Relaxed structures from a DFT study of a neutral In atom on Ga's site in clean GaAs(001)-β2(2×4)

They can include metastable forms and reference structures, such as a clean host or a free molecule. Learned potentials proposed many of the starting structures, and made any amorphous part.

A slab (As88Ga75H24In), relaxed in r2SCAN+rVV10 with the first 56 atoms held:
188
Lattice="15.9741 0 0 0 15.9741 0 0 0 27.5" pbc="T T F"
H 0.833 0 6
H 3.16 0 6
H 7.154 0 6
H 8.82 0 6
H 11.147 0 6
H 15.141 0 6
H 3.16 3.994 6
H 4.827 3.994 6
H 7.154 3.994 6
H 11.147 3.994 6
H 12.814 3.994 6
H 15.141 3.994 6
H 0.833 7.987 6
H 3.16 7.987 6
H 7.154 7.987 6
H 8.82 7.987 6
H 11.147 7.987 6
H 15.141 7.987 6
H 3.16 11.981 6
H 4.827 11.981 6
H 7.154 11.981 6
H 11.147 11.981 6
H 12.814 11.981 6
H 15.141 11.981 6
As 1.997 0 6.994
As 5.99 0 6.994
As 9.984 0 6.994
As 13.977 0 6.994
As 1.997 3.994 6.994
As 5.99 3.994 6.994
As 9.984 3.994 6.994
As 13.977 3.994 6.994
As 1.997 7.987 6.994
As 5.99 7.987 6.994
As 9.984 7.987 6.994
As 13.977 7.987 6.994
As 1.997 11.981 6.994
As 5.99 11.981 6.994
As 9.984 11.981 6.994
As 13.977 11.981 6.994
Ga 1.997 1.997 8.406
Ga 5.99 1.997 8.406
Ga 9.984 1.997 8.406
Ga 13.977 1.997 8.406
Ga 1.997 5.99 8.406
Ga 5.99 5.99 8.406
Ga 9.984 5.99 8.406
Ga 13.977 5.99 8.406
Ga 1.997 9.984 8.406
Ga 5.99 9.984 8.406
Ga 9.984 9.984 8.406
Ga 13.977 9.984 8.406
Ga 1.997 13.977 8.406
Ga 5.99 13.977 8.406
Ga 9.984 13.977 8.406
Ga 13.977 13.977 8.406
As 0.019 2.02 9.826
As 4.008 1.957 9.831
As 8.013 2.023 9.832
As 12.002 1.953 9.825
As 7.997 5.944 9.799
As 0.02 5.965 9.814
As 4.016 6.034 9.811
As 12.006 6.024 9.803
As 4.008 9.944 9.832
As 12.001 9.94 9.827
As 0.02 10.008 9.826
As 8.014 10.01 9.834
As 0.02 13.951 9.814
As 4.015 14.019 9.811
As 7.997 13.958 9.8
As 12.006 14.037 9.803
Ga 0.1 3.999 11.246
Ga 4.037 4.009 11.189
Ga 12.04 3.997 11.181
Ga 0.049 7.979 11.227
Ga 8.031 7.952 11.197
Ga 0.1 11.986 11.247
Ga 4.037 11.996 11.192
Ga 8.087 12.01 11.239
Ga 12.057 12.005 11.158
Ga 0.048 15.966 11.228
Ga 8.048 15.961 11.222
Ga 8.101 4.002 11.26
Ga 4.091 7.974 11.286
Ga 12.108 7.965 11.271
Ga 4.091 15.96 11.284
Ga 12.091 15.972 11.294
As 2.075 4.027 12.65
As 6.053 3.993 12.596
As 14.041 4.013 12.598
As 10.051 7.835 12.584
As 6.053 11.98 12.599
As 14.042 11.998 12.6
As 10.097 12.129 12.58
As 10.095 4.008 12.652
As 2.058 7.956 12.661
As 6.085 7.986 12.689
As 14.072 7.97 12.712
As 2.075 12.012 12.652
As 2.059 15.94 12.661
As 6.083 15.97 12.688
As 10.05 15.955 12.664
As 14.071 15.954 12.711
Ga 2.096 2.012 14.001
Ga 10.031 2.009 14.008
Ga 14.05 2.044 14.034
Ga 6.065 5.953 14.049
Ga 2.092 9.998 14.007
In 10.014 9.992 14
Ga 14.083 10.033 14.042
Ga 6.064 2.03 14.051
Ga 10.13 5.939 14.147
Ga 14.054 5.941 14.109
Ga 2.004 5.974 14.14
Ga 6.027 10.018 14.058
Ga 6.066 13.94 14.053
Ga 14.054 13.925 14.111
Ga 2.005 13.958 14.142
Ga 10.131 13.991 14.152
As 0.119 2.046 15.382
As 4.066 2.045 15.449
As 12.01 2.03 15.386
As 0.133 10.034 15.399
As 8.06 2.056 15.453
As 4.065 5.936 15.464
As 8.065 5.929 15.466
As 4.045 10.033 15.46
As 7.946 10.048 15.543
As 12.111 10.02 15.461
As 4.066 13.922 15.467
As 8.065 13.912 15.472
As 0.007 5.958 15.62
As 12.131 5.963 15.628
As 0.008 13.938 15.623
As 12.132 13.942 15.632
Ga 4.053 0.001 16.76
Ga 8.073 0.001 16.754
Ga 15.809 0.122 16.836
Ga 4.053 7.984 16.764
Ga 8.056 7.971 16.783
Ga 12.3 0.118 16.851
Ga 12.333 8.091 16.897
Ga 15.815 8.108 16.852
Ga 12.218 3.868 16.989
Ga 15.89 3.873 16.995
Ga 4.116 3.988 16.97
Ga 8.012 3.99 16.983
Ga 12.252 11.868 17.039
Ga 15.899 11.86 17.014
Ga 4.118 11.978 16.98
Ga 7.992 11.998 17.023
As 1.965 0.014 18.109
As 6.064 -0.001 18.097
As 10.16 0.014 18.111
As 1.971 7.997 18.117
As 6.05 7.969 18.12
As 10.163 8.004 18.113
As 2.079 3.983 18.41
As 10.053 3.983 18.415
As 2.087 11.971 18.425
As 10.057 11.97 18.428
As 14.059 0.707 18.452
As 14.052 3.233 18.51
As 6.06 3.983 18.521
As 14.093 8.689 18.503
As 14.087 11.22 18.562
As 6.046 11.98 18.553
Ga 2.676 1.858 19.484
Ga 9.447 1.857 19.486
Ga 2.656 6.126 19.47
Ga 9.465 6.131 19.46
Ga 2.679 9.839 19.497
Ga 9.447 9.841 19.496
Ga 2.66 14.125 19.469
Ga 9.467 14.121 19.468
Ga 6.06 1.779 19.755
Ga 6.046 6.182 19.766
Ga 6.056 9.758 19.77
Ga 6.052 14.194 19.762
As 7.999 1.247 21.275
As 4.12 1.255 21.277
As 4.1 6.71 21.276
As 8.007 6.713 21.258
As 4.117 9.217 21.291
As 7.998 9.22 21.282
As 4.108 14.725 21.268
As 8.008 14.714 21.261

A slab (As88Ga75H24In), relaxed in r2SCAN+rVV10 with the first 56 atoms held:
188
Lattice="15.9741 0 0 0 15.9741 0 0 0 27.5" pbc="T T F"
H 0.833 0 6
H 3.16 0 6
H 7.154 0 6
H 8.82 0 6
H 11.147 0 6
H 15.141 0 6
H 3.16 3.994 6
H 4.827 3.994 6
H 7.154 3.994 6
H 11.147 3.994 6
H 12.814 3.994 6
H 15.141 3.994 6
H 0.833 7.987 6
H 3.16 7.987 6
H 7.154 7.987 6
H 8.82 7.987 6
H 11.147 7.987 6
H 15.141 7.987 6
H 3.16 11.981 6
H 4.827 11.981 6
H 7.154 11.981 6
H 11.147 11.981 6
H 12.814 11.981 6
H 15.141 11.981 6
As 1.997 0 6.994
As 5.99 0 6.994
As 9.984 0 6.994
As 13.977 0 6.994
As 1.997 3.994 6.994
As 5.99 3.994 6.994
As 9.984 3.994 6.994
As 13.977 3.994 6.994
As 1.997 7.987 6.994
As 5.99 7.987 6.994
As 9.984 7.987 6.994
As 13.977 7.987 6.994
As 1.997 11.981 6.994
As 5.99 11.981 6.994
As 9.984 11.981 6.994
As 13.977 11.981 6.994
Ga 1.997 1.997 8.406
Ga 5.99 1.997 8.406
Ga 9.984 1.997 8.406
Ga 13.977 1.997 8.406
Ga 1.997 5.99 8.406
Ga 5.99 5.99 8.406
Ga 9.984 5.99 8.406
Ga 13.977 5.99 8.406
Ga 1.997 9.984 8.406
Ga 5.99 9.984 8.406
Ga 9.984 9.984 8.406
Ga 13.977 9.984 8.406
Ga 1.997 13.977 8.406
Ga 5.99 13.977 8.406
Ga 9.984 13.977 8.406
Ga 13.977 13.977 8.406
As 11.993 1.937 9.812
As 0.027 2.007 9.813
As 4.008 1.959 9.832
As 8.014 2.026 9.833
As 0.02 5.964 9.815
As 4.015 6.032 9.812
As 8.005 5.959 9.812
As 11.999 6.036 9.814
As 4.007 9.943 9.832
As 0.025 10.021 9.814
As 8.014 10.01 9.833
As 11.994 9.952 9.814
As 8.004 13.947 9.812
As 0.021 13.952 9.814
As 4.015 14.02 9.811
As 11.999 14.023 9.813
Ga 0.119 3.982 11.223
Ga 4.037 4.009 11.193
Ga 12.018 3.982 11.153
Ga 0.065 7.997 11.205
Ga 8.05 7.971 11.222
Ga 0.101 11.99 11.248
Ga 4.037 11.995 11.19
Ga 12.037 11.991 11.18
Ga 0.051 15.962 11.23
Ga 8.049 15.96 11.219
Ga 8.102 4.008 11.26
Ga 4.091 7.973 11.287
Ga 12.075 7.997 11.271
Ga 8.102 11.994 11.257
Ga 4.092 15.962 11.284
Ga 12.089 15.963 11.294
As 14.038 3.9 12.513
As 6.053 3.995 12.598
As 14.073 8.07 12.639
As 6.054 11.981 12.595
As 14.04 12.017 12.596
As 2.074 4.028 12.656
As 10.096 4.027 12.655
As 2.057 7.953 12.665
As 6.085 7.983 12.687
As 10.052 7.952 12.666
As 2.076 12.013 12.652
As 10.093 12.012 12.651
As 2.06 15.943 12.663
As 10.049 15.942 12.663
As 14.071 15.939 12.711
As 6.085 15.972 12.686
Ga 2.096 2.012 14.008
Ga 10.035 2.012 14.007
Ga 14.051 2.015 14.038
Ga 2.096 9.999 14.005
Ga 6.065 10.017 14.049
Ga 10.035 9.998 14.005
Ga 14.052 10.064 14.037
Ga 6.066 13.941 14.049
Ga 6.065 2.032 14.051
In 14.052 5.928 14.115
Ga 6.066 5.954 14.053
Ga 14.053 13.927 14.112
Ga 2.006 13.96 14.141
Ga 10.127 13.959 14.141
Ga 2.029 5.973 14.154
Ga 10.104 5.971 14.154
As 12.011 2.036 15.392
As 0.119 2.052 15.39
As 0.12 10.031 15.388
As 4.069 10.033 15.45
As 8.063 10.043 15.448
As 12.012 10.015 15.389
As 4.068 2.047 15.453
As 8.063 2.057 15.451
As 4.081 5.937 15.476
As 8.052 5.927 15.475
As 4.066 13.924 15.466
As 8.066 13.914 15.465
As 0.01 13.942 15.621
As 12.123 13.946 15.622
As 0.113 5.953 15.723
As 12.019 5.957 15.725
Ga 8.078 0.002 16.75
Ga 4.055 0.002 16.762
Ga 15.813 0.122 16.84
Ga 4.058 7.993 16.767
Ga 8.076 7.993 16.755
Ga 12.295 0.117 16.851
Ga 12.279 8.121 16.885
Ga 15.829 8.125 16.874
Ga 12.195 3.85 17.032
Ga 15.913 3.854 17.04
Ga 4.122 3.985 16.981
Ga 8.014 3.985 16.988
Ga 12.214 11.855 16.992
Ga 15.895 11.859 17
Ga 4.119 11.974 16.971
Ga 8.017 11.975 16.979
As 1.971 0.02 18.116
As 6.07 0 18.093
As 10.157 0.02 18.114
As 1.985 8.024 18.137
As 6.07 7.993 18.101
As 10.143 8.024 18.135
As 2.1 3.972 18.444
As 10.038 3.972 18.446
As 2.087 11.97 18.418
As 10.051 11.97 18.42
As 14.058 0.693 18.455
As 14.052 3.218 18.531
As 6.066 3.98 18.53
As 14.058 8.704 18.469
As 14.052 11.23 18.514
As 6.066 11.967 18.516
Ga 2.697 1.846 19.509
Ga 9.437 1.846 19.51
Ga 2.669 6.137 19.473
Ga 9.465 6.137 19.474
Ga 2.701 9.859 19.514
Ga 9.434 9.859 19.515
Ga 2.665 14.119 19.458
Ga 9.469 14.119 19.459
Ga 6.069 6.199 19.748
Ga 6.068 14.177 19.737
Ga 6.068 1.769 19.765
Ga 6.068 9.767 19.765
As 4.139 1.22 21.293
As 7.997 1.22 21.295
As 4.128 6.726 21.267
As 8.008 6.725 21.269
As 4.143 9.233 21.301
As 7.993 9.233 21.303
As 4.126 14.69 21.255
As 8.01 14.689 21.257

A slab (As88Ga75H24In), relaxed in r2SCAN+rVV10 with the first 56 atoms held:
188
Lattice="15.9741 0 0 0 15.9741 0 0 0 27.5" pbc="T T F"
H 0.833 0 6
H 3.16 0 6
H 7.154 0 6
H 8.82 0 6
H 11.147 0 6
H 15.141 0 6
H 3.16 3.994 6
H 4.827 3.994 6
H 7.154 3.994 6
H 11.147 3.994 6
H 12.814 3.994 6
H 15.141 3.994 6
H 0.833 7.987 6
H 3.16 7.987 6
H 7.154 7.987 6
H 8.82 7.987 6
H 11.147 7.987 6
H 15.141 7.987 6
H 3.16 11.981 6
H 4.827 11.981 6
H 7.154 11.981 6
H 11.147 11.981 6
H 12.814 11.981 6
H 15.141 11.981 6
As 1.997 0 6.994
As 5.99 0 6.994
As 9.984 0 6.994
As 13.977 0 6.994
As 1.997 3.994 6.994
As 5.99 3.994 6.994
As 9.984 3.994 6.994
As 13.977 3.994 6.994
As 1.997 7.987 6.994
As 5.99 7.987 6.994
As 9.984 7.987 6.994
As 13.977 7.987 6.994
As 1.997 11.981 6.994
As 5.99 11.981 6.994
As 9.984 11.981 6.994
As 13.977 11.981 6.994
Ga 1.997 1.997 8.406
Ga 5.99 1.997 8.406
Ga 9.984 1.997 8.406
Ga 13.977 1.997 8.406
Ga 1.997 5.99 8.406
Ga 5.99 5.99 8.406
Ga 9.984 5.99 8.406
Ga 13.977 5.99 8.406
Ga 1.997 9.984 8.406
Ga 5.99 9.984 8.406
Ga 9.984 9.984 8.406
Ga 13.977 9.984 8.406
Ga 1.997 13.977 8.406
Ga 5.99 13.977 8.406
Ga 9.984 13.977 8.406
Ga 13.977 13.977 8.406
As 0.02 2.019 9.824
As 4.008 1.956 9.831
As 8.013 2.023 9.832
As 12 1.953 9.824
As 0.025 5.952 9.805
As 4.015 6.032 9.811
As 8.004 5.959 9.811
As 11.994 6.026 9.805
As 4.008 9.944 9.831
As 12.002 9.94 9.826
As 0.019 10.007 9.826
As 8.013 10.011 9.832
As 8.004 13.946 9.811
As 0.026 13.963 9.804
As 4.016 14.019 9.811
As 11.993 14.037 9.803
Ga 0.102 3.994 11.247
Ga 4.038 4.008 11.189
Ga 12.037 3.997 11.179
Ga 0.061 7.964 11.209
Ga 8.048 7.971 11.219
Ga 0.115 12 11.228
Ga 4.038 11.996 11.191
Ga 12.022 12.004 11.158
Ga 0.051 15.97 11.229
Ga 8.048 15.958 11.219
Ga 12.089 -0.002 11.293
Ga 8.101 4.006 11.256
Ga 4.092 7.973 11.284
Ga 12.079 7.967 11.275
Ga 8.101 11.994 11.258
Ga 4.092 15.96 11.284
As 14.038 12.108 12.526
As 6.054 3.992 12.595
As 10.093 4.025 12.65
As 14.04 3.993 12.595
As 6.053 11.978 12.597
As 2.077 4.026 12.65
As 14.073 7.869 12.651
As 2.059 7.955 12.661
As 6.085 7.983 12.686
As 10.05 7.955 12.662
As 2.076 12.013 12.652
As 10.093 12.012 12.651
As 2.06 15.941 12.662
As 10.049 15.941 12.662
As 6.085 15.968 12.686
As 14.071 15.972 12.71
Ga 2.098 2.011 14.004
Ga 6.065 2.028 14.049
Ga 10.034 2.011 14.003
Ga 14.051 2.044 14.04
Ga 6.066 5.952 14.048
Ga 2.137 9.999 14.005
Ga 9.994 9.999 14.004
Ga 14.053 5.904 14.108
Ga 2.007 5.972 14.14
Ga 10.126 5.971 14.14
Ga 6.065 10.015 14.053
In 14.051 10.041 14.069
Ga 6.066 13.937 14.051
Ga 2.007 13.96 14.143
Ga 10.126 13.959 14.142
Ga 14.052 13.957 14.11
As 0.122 2.046 15.387
As 12.009 2.031 15.388
As 8.063 2.054 15.449
As 4.068 2.044 15.45
As 4.066 5.936 15.465
As 8.067 5.926 15.464
As 0.246 10.035 15.48
As 4.088 10.031 15.461
As 8.044 10.041 15.459
As 11.884 10.021 15.482
As 4.066 13.921 15.468
As 8.066 13.911 15.467
As 0.009 5.953 15.619
As 12.124 5.958 15.619
As 0.009 13.94 15.621
As 12.123 13.946 15.623
Ga 8.078 0 16.75
Ga 4.055 0 16.762
Ga 15.813 0.121 16.84
Ga 4.056 7.983 16.767
Ga 8.077 7.983 16.756
Ga 12.295 0.117 16.851
Ga 12.278 8.089 16.878
Ga 15.831 8.093 16.867
Ga 12.214 3.869 16.992
Ga 15.895 3.872 17
Ga 4.119 3.987 16.971
Ga 8.017 3.987 16.978
Ga 12.191 11.873 17.027
Ga 15.917 11.877 17.036
Ga 4.121 11.976 16.98
Ga 8.014 11.976 16.988
As 1.97 0.008 18.116
As 6.07 0.002 18.093
As 10.158 0.008 18.114
As 1.982 7.979 18.138
As 6.07 7.983 18.1
As 10.147 7.979 18.136
As 2.087 3.979 18.418
As 10.051 3.979 18.42
As 2.099 11.975 18.444
As 10.039 11.975 18.446
As 14.058 0.706 18.45
As 14.052 3.232 18.509
As 6.066 3.985 18.516
As 14.058 8.694 18.452
As 14.052 11.221 18.513
As 6.066 11.972 18.53
Ga 2.685 1.852 19.486
Ga 9.45 1.853 19.487
Ga 2.68 6.114 19.486
Ga 9.454 6.113 19.487
Ga 2.688 9.834 19.502
Ga 9.447 9.834 19.503
Ga 2.676 14.125 19.482
Ga 9.458 14.125 19.482
Ga 6.069 6.191 19.749
Ga 6.069 14.189 19.748
Ga 6.069 1.782 19.754
Ga 6.068 9.76 19.764
As 4.134 1.253 21.278
As 8.002 1.254 21.28
As 4.135 6.71 21.278
As 8.001 6.71 21.28
As 4.136 9.218 21.29
As 8 9.218 21.292
As 4.131 14.723 21.27
As 8.005 14.723 21.272
